Relaxed structures: In0.4375Al0.5625P0.625Sb0.375/InP on InP(110)

Each layer is strained to the substrate's lattice, and an alloy is one quasirandom cell.

Bulk In0.4375Al0.5625P0.625Sb0.375, strained in its (110) plane (9 Al, 7 In, 10 P and 6 Sb atoms), relaxed in r2SCAN+rVV10:
32
Lattice="8.3226 0 0 0 11.77 0 0 0 8.3356" pbc="T T T"
In 0.073 6.216 1.007
P 6.307 10.123 0.981
In 4.13 11.502 1.017
Sb 2.124 4.372 1.078
Sb 6.188 4.604 1.1
P 2.032 10.002 1.081
Al 4.079 6.081 1.232
In 0.055 11.658 1.178
P 0.108 1.458 3.201
P 4.032 7.361 3.204
In 6.226 8.741 3.171
Al 2.081 8.76 3.184
Sb 4.087 1.36 3.26
Al 1.95 2.937 3.312
In 6.376 2.94 3.282
P 0.114 7.432 3.265
P 2.033 4.536 5.142
P 6.278 4.73 5.118
Al 4.121 5.857 5.066
In 0.043 11.597 5.132
Al 0.031 6.006 5.187
P 2.142 10.104 5.184
Al 4.138 11.411 5.218
P 6.196 10.212 5.278
Sb 4.056 1.398 7.138
Al 2.104 3.138 7.08
In 6.183 3.154 7.109
P 0.018 7.508 7.116
Sb 0.071 1.533 7.28
Sb 4.156 7.387 7.268
Al 1.962 8.869 7.25
Al 6.377 8.874 7.251

A superlattice of the two layers (18 Al, 46 In, 52 P and 12 Sb atoms), relaxed in r2SCAN:
128
Lattice="8.3226 0 0 0 11.77 0 0 0 33.3164" pbc="T T T"
Sb 6.159 4.544 1.027
In 4.138 11.669 0.988
In 0.054 6.138 1.116
Al 4.109 6.143 1.106
P 6.274 10.272 1.12
In 0.049 11.761 1.098
Sb 2.168 4.398 1.171
P 2.068 10.166 1.222
P 4.045 7.383 3.14
P 0.106 1.549 3.154
Al 2.099 8.811 3.226
In 6.218 8.802 3.229
Sb 4.084 1.443 3.29
In 6.365 3.025 3.313
P 0.112 7.484 3.296
Al 1.956 3.011 3.4
Al 4.124 5.921 5.046
P 6.28 4.803 5.148
In 0.048 11.666 5.085
P 2.031 4.615 5.204
Al 0.03 6.081 5.23
P 2.142 10.155 5.216
Al 4.14 11.459 5.224
P 6.203 10.276 5.321
Sb 4.049 1.454 7.147
Al 2.102 3.201 7.124
In 6.177 3.212 7.132
Sb 4.158 7.45 7.25
P 0.017 7.57 7.157
Sb 0.07 1.588 7.256
Al 1.962 8.928 7.277
Al 6.378 8.938 7.286
P 6.304 10.193 9.337
In 0.074 6.257 9.369
P 2.035 10.068 9.427
In 4.13 11.573 9.376
Sb 2.132 4.422 9.461
Sb 6.188 4.645 9.474
Al 4.084 6.137 9.545
In 0.057 11.721 9.501
P 0.11 1.51 11.534
P 4.032 7.419 11.511
Al 2.082 8.82 11.516
In 6.223 8.808 11.519
Sb 4.085 1.406 11.641
P 0.111 7.495 11.615
Al 1.949 2.985 11.698
In 6.376 2.985 11.669
Al 4.115 5.893 13.351
P 2.028 4.583 13.52
P 6.273 4.774 13.504
Al 0.027 6.051 13.52
P 2.137 10.157 13.517
In 0.051 11.676 13.487
P 6.204 10.278 13.631
Al 4.134 11.48 13.624
Sb 4.048 1.522 15.533
Al 2.091 3.269 15.538
Sb 4.16 7.426 15.503
P 0.005 7.468 15.488
Al 1.948 8.874 15.54
Sb 0.078 1.626 15.634
In 6.194 3.251 15.552
Al 6.379 8.883 15.558
P 2.064 4.411 17.608
In 0.013 5.958 17.616
P 2.051 10.146 17.574
P 6.266 10.158 17.582
In 4.153 11.621 17.735
P 6.261 4.476 17.759
In 4.147 5.863 17.794
In 0.003 11.657 17.792
In 2.072 2.871 19.68
In 6.25 2.873 19.743
In 2.07 8.779 19.744
In 6.248 8.765 19.736
P 0 1.393 19.826
P 4.161 1.389 19.765
P 0.006 7.309 19.769
P 4.151 7.33 19.85
P 2.084 4.33 21.796
P 6.237 4.338 21.839
In 0.001 5.804 21.831
P 2.082 10.249 21.837
P 6.24 10.242 21.828
In 4.157 5.816 21.893
In 4.161 11.722 21.866
In 8.321 11.71 21.908
P 4.161 1.413 23.941
In 2.08 2.884 23.906
In 6.241 2.884 23.929
P 0.001 7.291 23.91
In 2.08 8.768 23.921
In 6.242 8.766 23.914
P 8.322 1.414 23.973
P 4.159 7.294 23.969
P 2.079 4.36 25.99
P 6.244 4.37 25.995
In 0.003 5.836 26.006
P 2.079 10.221 26.027
P 6.243 10.224 26.016
In 0.001 11.702 26.045
In 4.159 11.698 26.009
In 4.158 5.831 26.058
P -0.001 1.421 28.115
P 4.162 1.433 28.062
In 2.078 2.902 28.079
In 6.245 2.902 28.067
P 0.002 7.276 28.111
In 2.079 8.748 28.119
In 6.244 8.745 28.101
P 4.16 7.278 28.163
In 4.166 11.698 30.104
P 2.085 4.36 30.179
P 6.241 4.356 30.158
In 0 5.83 30.224
P 2.089 10.243 30.186
P 6.234 10.227 30.173
In 8.319 11.685 30.173
In 4.164 5.839 30.284
P 4.158 1.335 32.202
In 2.09 2.819 32.2
In 6.234 2.814 32.179
P 0.011 7.405 32.242
P 0.006 1.361 32.263
In 2.086 8.847 32.322
In 6.239 8.834 32.312
P 4.15 7.347 32.386
